Relaxed crystal structures

MgMnSi2O6 (C2/c), relaxed in r2SCAN+U:
{"group": "C2/c", "cell": {"a": 10.21, "b": 8.99, "c": 5.394, "beta": 112.47}, "sites": [["Mg", "4e", 0, 0.2587, 0.25], ["Mn", "4e", 0, 0.8978, 0.25], ["Si", "8f", 0.2066, 0.4125, 0.6916], ["O", "8f", 0.1193, 0.2609, 0.6427], ["O", "8f", 0.1225, 0.0978, 0.1764], ["O", "8f", 0.1543, 0.5263, 0.8766]]}

Mn2SiO5 (C2/c), relaxed in r2SCAN+U:
{"group": "C2/c", "cell": {"a": 6.391, "b": 8.321, "c": 6.898, "beta": 114.72}, "sites": [["Mn", "4a", 0, 0, 0], ["Mn", "4e", 0, 0.3296, 0.25], ["Si", "4e", 0, 0.6814, 0.25], ["O", "4e", 0, 0.0849, 0.25], ["O", "8f", 0.6855, 0.057, 0.416], ["O", "8f", 0.8881, 0.2072, 0.8773]]}
